Relaxed structures: amorphous SiO2/HfO2 with an oxide layer of 50% Ge and 50% Po

Each slab has the added oxide between SiO2 below and HfO2 above. Learned potentials melted, quenched and relaxed it. DFT then relaxed only its middle, for up to 12 steps.

A slab (Ge4Hf24O112Po4Si24), relaxed in r2SCAN:
168
Lattice="10.5 0 0 0 10.5 0 0 0 29" pbc="T T F"
O 6.88 1.986 5.161
O 9.453 3.037 5.15
O 0.9 5.006 5.254
O 8.8 5.603 5.375
O 7.811 8.13 5.396
O 8.746 0.333 5.534
O 3.539 5.602 5.552
Si 8.409 1.913 5.737
O 6.226 5.941 5.654
O 4.389 0.881 5.813
Si 9.922 4.499 5.77
O 1.839 7.519 5.765
O 4.967 3.49 5.859
Si 2.026 5.938 6.018
Si 7.684 6.596 5.997
Si 5.539 1.998 6.083
O 10.185 8.838 6.083
Si 8.664 9.329 6.144
O 2.057 10.131 6.065
Si 4.941 5.082 6.17
Si 1.22 8.806 6.507
Si 3.386 0.126 6.854
O 8.416 2.32 7.308
O 10.035 4.465 7.399
O 3.985 9.291 7.54
O 5.978 1.661 7.629
O 1.813 5.718 7.619
O 7.998 6.759 7.612
O 8.048 9.364 7.664
O 4.933 5.23 7.774
O 3.024 1.074 8.098
O 1.264 8.725 8.129
O 1.68 3.224 8.196
Si 0.859 4.606 8.313
O 5.887 7.891 8.323
Si 7.259 2.281 8.423
Si 7.469 8.053 8.464
Si 4.512 8.521 8.841
Si 2.731 2.348 9.034
O 6.737 3.725 8.961
Si 5.185 4.321 9.08
O 4.12 3.144 9.211
O 10.384 0.202 9.314
O 7.903 1.433 9.624
O 3.703 7.324 9.586
Si 0.878 9.405 9.562
O 0.342 5.009 9.794
O 7.983 8.004 9.982
O 4.763 9.632 10.008
Po 8.824 5.146 10.064
Si 9.277 0.883 10.317
O 5.219 5.282 10.326
O 1.962 2.073 10.389
O 0.006 8.353 10.445
O 2.198 9.842 10.368
Si 4.179 6.413 10.901
O 9.938 2.189 11.034
Si 3.622 10.12 11.107
Si 9.052 8.565 11.159
O 8.803 10.181 11.314
O 4.058 1.133 11.443
O 2.851 5.687 11.45
Si 1.007 2.282 11.673
O 5.135 7.123 11.941
O 8.733 4.91 11.97
O 5.724 2.989 12.284
O 1.271 3.744 12.284
O 8.753 7.754 12.474
O 3.752 9.259 12.471
Si 1.815 5.244 12.628
O 1.088 1.095 12.724
O 0.538 6.219 12.722
Si 4.864 1.689 12.775
Po 5.71 8.858 12.972
O 5.839 0.494 13.291
Po 7.42 3.506 13.467
Hf 9.355 6.174 13.785
O 3.781 2.164 13.875
O 6.989 5.462 13.866
O 2.57 5.303 14.073
O 9.236 4.226 14.535
Po 10.44 1.287 14.63
O 5.488 7.992 14.753
O 6.367 2.712 15.019
O 2.983 0.083 15.349
Si 3.129 1.672 15.276
O 1.572 2.266 15.312
O 8.379 7.358 15.289
O 0.147 5.987 15.419
Ge 1.882 6.247 15.397
O 2.426 7.86 15.434
O 0.206 9.955 15.361
Hf 6.56 6.561 15.637
O 9.41 2.184 16.284
Ge 6.111 3.656 16.439
O 4.987 5.072 16.359
O 7.498 4.763 16.457
Hf 1.898 9.439 16.53
O 4.009 2.172 16.555
Hf 9.588 4.376 16.747
O 2.265 5.556 16.957
Hf 9.058 8.198 17.134
O 6.92 7.303 17.511
O 0.479 8.098 17.541
O 8.686 10.155 17.637
Ge 3.794 5.358 17.724
O 0.818 0.303 17.845
O 0.627 3.331 17.847
O 9.496 6.099 17.843
O 6.044 2.85 17.944
O 3.2 9.955 18.14
O 5.994 10.399 18.099
Hf 9.737 1.56 18.208
Hf 4.591 1.246 18.344
O 8.709 3.484 18.416
O 4.433 6.791 18.459
O 3.525 4.08 18.822
Ge 6.096 6.892 19.073
O 8.742 8.192 19.209
Hf 7.452 9.98 19.283
Hf 10.415 7.002 19.417
Hf 1.74 3.404 19.456
Hf 1.841 10.468 19.519
O 8.244 1.339 19.611
O 3.006 1.65 19.567
Hf 7.193 3.18 19.612
O 6.439 5.263 19.785
O 0.542 1.667 19.971
O 5.777 1.734 20.042
O 0.786 5.184 19.98
O 6.153 8.406 19.971
O 0.937 8.655 20.039
O 4.4 3.372 21.632
O 9.649 3.367 21.623
O 4.4 6.872 21.63
O 9.648 6.87 21.623
O 4.401 10.374 21.631
O 9.65 10.372 21.627
O 1.68 3.373 21.819
O 6.929 3.374 21.825
O 1.679 6.871 21.823
O 6.929 6.875 21.831
O 1.681 10.37 21.822
O 6.931 10.376 21.826
Hf 0.566 1.621 22.104
Hf 5.815 1.625 22.114
Hf 0.567 5.12 22.105
Hf 5.817 5.124 22.115
Hf 0.567 8.621 22.107
Hf 5.818 8.625 22.113
Hf 3.151 3.371 23.214
Hf 8.405 3.371 23.212
Hf 3.154 6.87 23.215
Hf 8.407 6.872 23.215
Hf 3.153 10.371 23.214
Hf 8.404 10.374 23.214
O 2.008 1.624 23.63
O 4.451 1.621 23.591
O 7.26 1.625 23.639
O 9.703 1.622 23.584
O 2.008 5.121 23.636
O 4.452 5.123 23.59
O 7.262 5.122 23.641
O 9.703 5.12 23.58
O 2.009 8.622 23.637
O 4.451 8.621 23.587
O 7.261 8.628 23.641
O 9.703 8.617 23.583

A slab (Ge4Hf24O112Po4Si24), relaxed in r2SCAN:
168
Lattice="10.5 0 0 0 10.5 0 0 0 30" pbc="T T F"
O 8.882 0.385 5.281
O 0.942 1.291 5.374
O 3.593 0.827 5.508
O 0.524 9.231 5.503
O 6.196 0.616 5.593
O 0.556 6.672 5.735
Si 10.387 0.167 5.861
O 2.601 3.229 6.016
Si 7.65 1.052 6.126
Si 2.325 1.642 6.117
O 7.774 2.646 6.074
O 9.667 4.363 6.232
O 2.803 8.039 6.24
O 5.389 7.23 6.423
Si 1.197 8.036 6.356
Si 4.857 0.524 6.491
O 7.023 5.058 6.497
O 4.294 5.002 6.827
Si 0.125 5.529 6.801
Si 8.195 3.984 6.853
Si 5.708 5.776 7.084
Si 4.173 8.086 7.1
Si 2.924 4.26 7.231
O 4.696 9.592 7.193
O 10.269 0.291 7.471
O 1.544 5.079 7.461
O 7.701 0.554 7.678
O 2.305 1.253 7.72
O 4.858 1.587 7.749
O 9.619 6.216 7.895
O 0.794 8.129 7.953
O 8.339 3.732 8.449
O 8.791 8.791 8.375
Si 8.999 10.402 8.381
Si 3.509 1.893 8.627
O 3.242 3.494 8.636
O 3.883 7.493 8.594
Si 9.894 7.629 8.632
O 5.988 5.991 8.672
Si 4.823 6.686 9.666
O 9.37 0.523 9.818
O 6.155 3.308 9.916
Si 7.685 3.849 9.907
O 3.995 1.631 10.151
O 9.983 7.183 10.194
O 7.913 5.357 10.445
O 3.958 5.625 10.568
O 5.48 7.769 10.658
O 8.529 2.854 10.842
Si 5.216 2.412 10.907
Si 9.305 1.489 11.112
Si 8.811 6.52 11.121
O 2.839 9.824 11.291
O 7.929 7.799 11.498
O 0.284 1.983 11.605
O 6.127 1.387 11.729
O 2.094 4.019 11.804
Si 3.58 4.726 11.89
O 4.62 3.464 11.989
Si 6.391 7.965 11.983
O 8.58 0.547 12.212
O 9.416 5.886 12.467
Si 1.099 3.014 12.613
O 6.368 9.465 12.576
Si 7.013 0.435 12.707
Po 1.575 9.818 12.662
O 6.09 6.845 13.075
O 3.715 5.515 13.284
O 8.074 3.669 13.511
O 2.172 7.978 13.538
O 1.842 1.936 13.575
O 0.126 3.918 13.562
Si 9.236 4.79 13.636
O 7.007 0.957 14.211
Ge 4.987 6.158 14.349
O 2.768 10.194 14.411
Po 6.424 3.025 14.572
Si 3.111 8.596 14.71
O 4.63 8.009 14.829
O 6.253 5.063 14.881
O 9.232 5.642 15.058
Hf 2.072 1.678 15.558
O 2.232 3.68 15.826
Po 8.714 7.725 15.882
O 3.9 1.391 16.023
O 10.362 2.259 15.984
O 4.148 5.882 16.001
O 0.194 8.046 16.086
O 7.431 2.778 16.259
O 2.764 8.351 16.299
O 0.672 0.05 16.41
Po 0.206 4.41 16.531
Ge 9.566 0.825 16.699
O 6.672 7.161 16.712
O 8.379 9.933 16.653
Hf 4.725 7.701 17.154
Ge 1.347 8.994 17.21
Hf 3.456 4.524 17.41
O 5.143 9.731 17.457
O 4.977 3.192 17.756
O 9.088 4.324 17.911
O 1.513 5.089 17.938
O 8.843 7.364 17.944
Hf 4.203 1.102 17.971
O 2.515 2.468 18.092
O 2.479 10.157 18.149
O 8.84 1.416 18.17
Hf 7.004 3.117 18.191
O 3.79 6.396 18.352
Hf 7.006 9.945 18.369
O 6.2 1.217 18.629
O 6.612 5.056 18.563
Ge 7.22 6.667 18.558
O 1.255 7.884 18.578
O 6.234 8.069 18.969
O 10.38 9.82 19.299
O 0.179 3.048 19.846
Hf 9.414 4.566 19.897
Hf 2.353 6.535 19.875
O 3.65 1.121 20.041
Hf 9.675 1.112 20.036
O 3.172 4.54 20.034
Hf 9.948 7.899 19.992
Hf 2.188 2.68 20.056
O 7.979 2.946 20.144
O 0.293 5.985 20.069
O 3.543 8.248 20.131
Hf 2.049 9.741 20.132
O 8.169 6.452 20.161
O 7.939 10.07 20.161
O 1.112 0.995 20.695
O 1.112 8.167 21.021
O 5.48 2.924 21.393
O 5.494 6.385 21.393
O 5.506 9.909 21.421
O 8.95 8.196 21.831
O 8.911 1.184 21.896
O 8.89 4.64 21.891
Hf 4.479 4.656 21.938
O 3.016 6.354 21.929
Hf 4.519 8.166 21.942
Hf 4.544 1.143 21.983
O 3.029 2.874 21.989
O 3.055 9.952 22.009
Hf 7.417 2.912 22.247
Hf 7.416 6.415 22.247
Hf 7.416 9.913 22.25
O 6.526 1.163 22.872
O 0.502 2.903 22.904
O 6.528 4.663 22.865
O 0.501 6.408 22.906
O 6.526 8.163 22.874
O 0.5 9.907 22.915
Hf 9.938 1.161 23.62
Hf 9.94 4.661 23.607
Hf 9.938 8.161 23.616
O 3.579 1.159 23.793
Hf 2.252 2.908 23.84
O 3.581 4.663 23.792
Hf 2.253 6.41 23.842
O 3.583 8.161 23.803
Hf 2.253 9.907 23.845
O 8.724 2.911 23.966
O 8.722 6.405 23.962
O 8.722 9.907 23.973
O 1.213 1.161 24.689
O 1.213 4.656 24.68
O 1.212 8.155 24.687

A slab (Ge4Hf24O112Po4Si24), relaxed in r2SCAN:
168
Lattice="10.5 0 0 0 10.5 0 0 0 29" pbc="T T F"
O 8.595 2.858 5.119
O 0.786 3.398 5.295
O 10.207 0.818 5.383
O 5.875 2.416 5.44
O 2.65 5.409 5.457
O 3.262 2.797 5.593
Si 10.053 2.413 5.721
O 3.583 8.041 5.667
O 1.741 9.798 5.659
O 4.184 0.282 5.879
Si 7.246 3.088 6.02
Si 2.167 3.931 5.998
Si 4.482 1.883 6.124
O 9.866 8.601 6.077
O 5.073 6.066 6.231
Si 0.245 10.005 6.193
O 7.181 4.684 6.302
Si 3.532 6.531 6.271
O 7.477 7.368 6.269
Si 3.209 9.513 6.255
Si 6.567 6.095 6.806
Si 8.673 8.107 7.101
O 10.048 2.59 7.331
O 7.49 2.323 7.429
O 2.063 4.099 7.633
O 4.572 2.184 7.713
O 2.935 6.519 7.792
O 0.291 10.341 7.783
O 3.147 9.309 7.857
O 8.343 9.506 7.896
Si 8.811 2.454 8.351
O 6.499 6.269 8.427
O 8.938 7.068 8.37
Si 2.335 5.307 8.703
Si 9.527 10.202 8.793
O 8.811 1.064 9.165
Si 4.295 1.729 9.23
O 0.964 5.944 9.338
O 4.819 0.186 9.423
Si 3.738 9.447 9.363
Si 7.813 6.664 9.481
O 2.761 1.745 9.719
O 9.018 3.313 9.734
O 3.205 4.75 9.917
O 4.423 8.057 9.884
O 5.137 2.906 10.032
O 9.773 9.438 10.167
O 2.467 9.832 10.272
O 0.398 1.519 10.474
O 8.939 5.978 10.482
O 6.949 7.591 10.512
Si 4.502 4.231 10.711
Si 0.067 6.197 10.675
Si 1.862 0.78 10.847
O 5.407 5.561 10.807
Si 9.437 2.173 10.914
Si 5.401 7.213 10.88
O 0.393 7.618 11.439
O 8.044 1.429 11.466
Si 10.422 9.161 11.631
O 0.697 5.144 11.727
O 0.995 10.28 12.069
O 2.753 1.431 12.163
O 4.12 3.733 12.233
O 9.861 2.8 12.377
O 4.943 7.515 12.409
O 5.432 1.352 12.456
Si 7.039 1.623 12.728
Si 4.08 2.177 12.752
O 9.318 9.268 12.832
Ge 10.474 4.292 13.048
O 7.054 3.137 13.274
Po 3.514 6.613 13.605
O 7.475 0.468 13.821
O 9.178 5.185 13.756
O 1.388 3.718 13.925
Si 8.719 9.985 14.133
Po 1.544 1.624 14.289
O 3.313 8.443 14.325
O 3.611 2.175 14.352
O 5.056 5.557 14.485
Hf 7.655 4.288 14.754
O 9.784 0.426 15.007
O 8.279 8.791 15.151
O 8.947 3.106 15.534
O 2.8 6.039 15.74
O 7.475 6.145 15.783
Ge 3.479 9.377 15.794
O 5.093 9.982 15.841
O 2.046 10.397 15.778
Po 4.183 4.275 15.89
O 10.469 6.735 15.867
Ge 8.831 7.262 15.887
O 6.179 3.391 16.006
O 0.863 2.385 16.115
Ge 9.597 1.685 16.279
O 8.093 1.436 17.339
Hf 1.396 6.253 17.314
O 3.047 8.614 17.347
Po 6.573 9.918 17.344
O 2.66 4.345 17.618
O 8.341 7.739 17.555
O 5.16 4.926 17.695
O 10.453 0.984 17.811
O 7.827 4.63 17.931
O 0.196 4.667 17.878
O 5.634 8.109 17.883
O 5.543 1.14 17.954
O 2.622 1.216 17.96
Hf 6.67 2.946 18.042
O 0.535 8.119 17.99
Hf 1.479 9.934 18.075
Hf 1.399 2.862 18.217
Hf 6.771 6.372 18.151
O 2.806 6.51 18.986
O 8.054 9.83 19.167
Hf 9.444 8.076 19.329
Hf 4.067 8.188 19.289
Hf 9.089 1.028 19.386
Hf 4.026 1.134 19.396
Hf 3.848 4.739 19.353
Hf 9.287 4.674 19.374
O 8.033 2.76 19.562
O 5.315 3.026 19.643
O 2.771 9.803 19.59
O 2.792 2.979 19.722
O 8.04 6.454 19.666
O 0.059 2.859 19.768
O 0.03 6.359 19.845
O 5.304 6.377 19.782
O 0.075 9.925 19.789
O 5.253 9.898 19.8
O 4.17 1.147 21.459
O 9.421 1.153 21.453
O 4.167 4.65 21.457
O 9.415 4.652 21.454
O 9.418 8.144 21.457
O 4.169 8.15 21.46
O 6.698 1.147 21.646
O 6.694 4.647 21.647
O 6.696 8.148 21.648
O 1.446 1.145 21.655
O 1.444 4.647 21.66
O 1.446 8.141 21.658
Hf 0.332 2.896 21.941
Hf 5.58 2.896 21.938
Hf 0.33 6.394 21.947
Hf 5.58 6.397 21.937
Hf 0.333 9.894 21.94
Hf 5.58 9.897 21.941
Hf 2.917 1.144 23.044
Hf 8.167 1.147 23.036
Hf 2.918 4.644 23.046
Hf 8.164 4.646 23.038
Hf 2.917 8.143 23.047
Hf 8.165 8.146 23.039
O 4.21 2.896 23.411
O 9.458 2.899 23.409
O 4.213 6.397 23.413
O 9.459 6.396 23.418
O 4.211 9.899 23.416
O 9.459 9.899 23.407
O 1.769 2.895 23.471
O 7.017 2.897 23.464
O 1.771 6.394 23.477
O 7.018 6.397 23.462
O 1.769 9.893 23.47
O 7.019 9.897 23.465

A slab (Ge4Hf24O112Po4Si24), relaxed in r2SCAN:
168
Lattice="10.5 0 0 0 10.5 0 0 0 29" pbc="T T F"
O 8.186 3.61 5.034
O 2.804 2.815 5.053
O 5.684 2.677 5.2
O 4.209 0.537 5.264
O 9.304 6.249 5.291
O 7.726 0.898 5.418
O 0.268 4.088 5.374
O 0.856 7.983 5.476
Si 4.201 2.12 5.626
Si 7.235 2.443 5.709
Si 9.264 4.665 5.707
O 8.827 8.846 5.717
O 6.186 9.282 5.697
O 3.549 8.567 5.784
Si 1.425 3.113 5.945
Si 9.853 7.605 6.027
Si 4.667 9.713 6.085
Si 7.643 9.903 6.11
O 0.707 1.694 6.338
Si 2.077 8.446 6.459
O 1.689 9.894 7.064
O 4.124 2.274 7.232
O 7.365 2.613 7.331
O 1.978 3.761 7.33
O 8.797 4.752 7.262
Si 0.971 0.713 7.621
O 2.145 7.383 7.692
O 10.065 7.369 7.653
O 4.688 10.034 7.673
O 7.71 10.076 7.72
Si 2.926 2.761 8.199
Si 7.881 3.848 8.249
O 10.11 0.345 8.384
O 1.993 1.491 8.629
O 6.417 4.535 8.599
Si 0.854 7.152 8.656
Si 8.687 10.326 8.959
O 0.538 5.636 9.241
O 3.805 3.51 9.33
Si 4.853 9.774 9.259
O 8.912 3.715 9.472
O 5.95 8.614 9.502
Si 5.328 3.982 9.681
O 8.65 8.885 9.725
O 3.395 9.411 9.829
O 8.046 0.935 9.955
O 1.128 8.105 9.957
Si 10.192 4.54 10.132
O 5.418 0.475 10.195
O 6.188 2.838 10.412
Si 7.28 8.282 10.368
O 0.733 3.304 10.492
O 7.182 6.685 10.506
Si 6.673 1.349 10.743
O 5.035 5.145 10.759
Si 2.103 9.143 10.77
O 1.165 10.47 10.993
O 9.614 5.303 11.404
Si 6.167 5.979 11.567
Po 0.776 1.79 11.868
O 7.201 8.937 11.867
O 2.66 2.107 12.101
O 2.705 8.603 12.21
O 6.952 1.295 12.326
O 5.194 7.005 12.385
O 6.978 4.99 12.512
O 8.645 3.346 12.731
Si 8.674 5.127 12.758
O 8.38 6.846 12.966
Si 8.02 8.359 13.193
Po 4.507 8.607 13.287
Po 3.783 3.566 13.366
O 9.428 9.16 13.399
Si 7.655 2.292 13.452
O 2.089 4.619 13.679
O 9.719 5.116 14.04
O 8.686 1.355 14.312
O 6.338 2.819 14.283
O 7.009 8.716 14.436
O 0.83 7.693 14.627
Si 10.465 9.043 14.64
O 0.715 0.022 14.723
O 3.467 2.111 14.665
Hf 0.863 5.712 14.834
O 3.94 7.554 14.828
O 4.629 4.644 15.001
Ge 6.012 3.714 15.872
O 7.881 6.598 15.9
Po 9.896 1.119 15.957
O 9.628 9.179 16.07
O 1.03 2.365 16.151
O 7.811 3.693 16.174
O 2.318 5.63 16.433
Hf 4.314 6.304 16.442
Hf 7.558 8.514 16.445
Hf 2.992 2.092 16.611
O 10.221 5.227 16.588
O 5.201 2.348 16.796
Ge 8.421 5.228 16.769
O 7.314 0.007 17.084
O 5.694 5.056 17.074
O 5.698 7.949 17.113
O 3.168 0.564 17.778
O 2.801 3.534 18.005
Hf 1.179 4.91 18.006
Hf 6.118 1.11 18.121
O 8.697 7.934 18.118
O 0.072 0.301 18.189
O 3.8 7.041 18.389
O 8.206 5.172 18.521
O 0.933 6.921 18.535
O 10.382 3.25 18.6
Hf 0.019 8.748 18.603
Ge 5.232 8.139 18.889
O 5.232 9.96 18.905
O 7.196 2.399 19.073
Ge 0.385 1.654 19.263
O 6.523 7.395 19.744
O 1.8 9.036 19.654
Hf 3.326 10.49 19.786
Hf 8.626 3.487 19.865
O 1.913 5.065 19.902
Hf 8.376 6.878 19.877
O 1.929 1.64 20.002
Hf 3.393 3.538 20.009
Hf 2.542 7.067 20.005
O 4.453 1.721 20.239
O 9.696 8.425 20.35
O 9.591 1.735 20.423
O 4.466 5.059 20.437
O 4.129 8.498 20.395
O 9.489 5.226 20.508
O 3.132 6.897 22.05
O 3.127 3.391 22.051
O 8.378 3.399 22.054
O 8.38 6.896 22.056
O 3.131 10.402 22.054
O 8.382 10.396 22.055
O 5.656 3.394 22.248
O 0.408 6.895 22.244
O 5.66 10.397 22.245
O 0.406 3.397 22.25
O 5.658 6.897 22.252
O 0.408 10.396 22.252
Hf 4.541 1.645 22.538
Hf 9.794 1.645 22.538
Hf 4.545 5.145 22.534
Hf 9.792 5.146 22.539
Hf 4.546 8.647 22.536
Hf 9.794 8.645 22.539
Hf 1.879 3.394 23.638
Hf 7.127 3.395 23.638
Hf 1.88 6.894 23.633
Hf 7.13 6.895 23.641
Hf 1.88 10.396 23.64
Hf 7.129 10.396 23.638
O 3.173 1.647 24.014
O 8.421 1.648 24.009
O 3.174 5.145 24.004
O 8.423 5.147 24.014
O 3.174 8.647 24.006
O 8.424 8.646 24.012
O 0.731 1.646 24.066
O 5.98 1.645 24.064
O 0.733 5.148 24.064
O 5.982 5.145 24.063
O 0.733 8.643 24.064
O 5.983 8.649 24.066

A slab (Ge4Hf24O112Po4Si24), relaxed in r2SCAN:
168
Lattice="10.5 0 0 0 10.5 0 0 0 29" pbc="T T F"
O 7.322 1.73 5.191
O 6.641 9.567 5.271
O 9.236 10.458 5.3
O 0.609 8.67 5.416
O 7.77 4.581 5.509
O 7.495 7.1 5.457
Si 7.697 0.242 5.744
O 1.306 0.767 5.66
O 10.034 6.24 5.723
O 2.22 6.694 5.917
O 4.83 7.526 5.859
Si 6.352 8.117 6.003
Si 0.179 10.134 5.954
O 3.028 2.708 6.13
Si 7.357 3.101 6.098
Si 8.454 5.959 6.099
O 4.219 4.967 6.219
Si 0.727 7.261 6.217
Si 3.73 6.478 6.483
O 5.844 3.1 6.715
Si 1.938 1.7 6.832
Si 4.263 3.494 6.886
O 8.655 2.882 7.026
O 7.672 0.173 7.378
O 0.671 2.4 7.633
O 6.643 8.289 7.586
O 0.143 10.117 7.585
O 8.443 6.073 7.732
O 0.541 7.594 7.817
O 2.887 0.908 7.918
O 3.634 6.554 8.081
Si 9.725 2.888 8.214
Si 7.491 9.409 8.386
O 3.903 3.24 8.478
Si 0.024 8.908 8.665
O 10.012 4.357 8.848
O 8.923 8.77 8.838
Si 3.779 1.732 9.032
O 5.234 1.06 9.156
Si 9.041 5.634 9.184
O 9.191 1.911 9.464
Si 3.714 6.847 9.671
O 6.918 9.812 9.813
O 3.996 8.429 9.924
O 0.923 8.819 9.95
O 7.683 5.42 10.066
O 10.051 6.529 10.102
O 4.978 5.989 10.246
Si 6.034 0.487 10.446
O 2.251 6.58 10.449
O 0.858 1.223 10.489
O 3.267 1.88 10.551
Si 0.827 7.353 10.681
Si 9.798 1.293 10.855
Si 6.387 5.708 11.021
O 6.916 1.597 11.218
Si 2.167 1.076 11.402
Si 3.904 9.179 11.362
O 9.423 10.271 11.374
O 2.546 10.027 11.53
O 5.082 10.265 11.518
O 6.18 4.39 11.938
O 6.713 6.99 11.964
O 9.62 2.314 12.156
O 0.344 7.888 12.151
O 3.951 8.056 12.507
Si 9.854 9.164 12.524
O 1.9 1.683 12.872
Po 6.83 2.756 12.928
O 8.513 8.504 13.114
O 4.974 2.203 13.346
Si 7.119 7.739 13.336
O 0.078 10.038 13.68
Po 0.41 2.747 13.772
O 3.12 4.113 13.767
O 6.057 8.886 13.828
Ge 4.306 8.524 14.196
O 3.075 9.8 14.378
O 7.194 6.666 14.555
O 9.025 2.658 14.787
Ge 4.39 3.162 14.788
Ge 2.916 5.511 14.814
O 6.073 3.974 14.904
O 3.697 7.024 14.886
O 1.186 5.824 14.964
Po 1.289 9.951 15.344
O 0.821 1.463 15.388
O 6.975 0.975 15.502
O 3.966 1.83 15.832
O 9.286 5.285 15.888
O 3.825 4.628 16.028
Hf 7.098 5.339 15.969
Si 0.024 6.346 15.964
O 10.13 7.907 15.957
O 4.975 8.825 16.004
Ge 6.26 10.053 16.164
Po 8.853 1.797 16.645
O 7.801 3.572 17.244
O 7.604 9.473 17.184
O 5.843 5.996 17.427
O 2.692 10.156 17.459
O 0.472 6.16 17.564
O 10.42 10.111 17.597
O 10.348 3.099 17.714
O 8.261 6.599 17.749
O 5.344 10.457 17.726
Hf 3.895 1.571 17.832
O 2.679 3.223 17.806
O 3.156 6.756 17.78
O 5.238 3.148 17.864
Hf 9.254 8.459 17.883
Hf 3.938 8.586 17.964
Hf 3.996 4.838 18.088
Hf 9.354 4.821 18.128
O 7.758 1.379 18.815
Hf 6.652 3.07 19.229
Hf 6.773 6.586 19.225
Hf 1.262 10.239 19.173
Hf 1.299 3.037 19.253
Hf 1.601 6.671 19.276
Hf 6.731 10.196 19.252
O 2.546 1.324 19.377
O 5.312 8.335 19.446
O 7.844 4.795 19.506
O 0.026 8.261 19.526
O 2.542 8.536 19.45
O 7.861 8.475 19.475
O 2.564 4.94 19.557
O 5.34 1.385 19.74
O 0.065 4.884 19.723
O 5.312 4.987 19.714
O 0.088 1.366 19.764
O 1.198 3.132 21.348
O 6.447 3.137 21.341
O 1.2 6.638 21.347
O 6.448 6.633 21.339
O 6.449 10.134 21.341
O 1.2 10.134 21.351
O 3.917 3.135 21.533
O 9.172 3.136 21.541
O 3.922 6.635 21.541
O 9.17 6.638 21.535
O 3.921 10.137 21.534
O 9.174 10.135 21.541
Hf 5.037 1.387 21.82
Hf 10.289 1.386 21.832
Hf 5.035 4.884 21.822
Hf 10.285 4.888 21.826
Hf 5.038 8.387 21.82
Hf 10.29 8.385 21.831
Hf 2.451 3.133 22.93
Hf 7.698 3.135 22.927
Hf 2.451 6.635 22.931
Hf 7.698 6.634 22.926
Hf 2.456 10.134 22.932
Hf 7.701 10.133 22.927
O 1.157 1.386 23.308
O 3.601 1.385 23.349
O 6.405 1.388 23.294
O 1.153 4.889 23.299
O 6.401 4.886 23.298
O 1.159 8.384 23.306
O 3.602 8.388 23.35
O 6.405 8.386 23.295
O 8.846 1.385 23.353
O 3.596 4.881 23.351
O 8.844 4.888 23.35
O 8.847 8.383 23.354
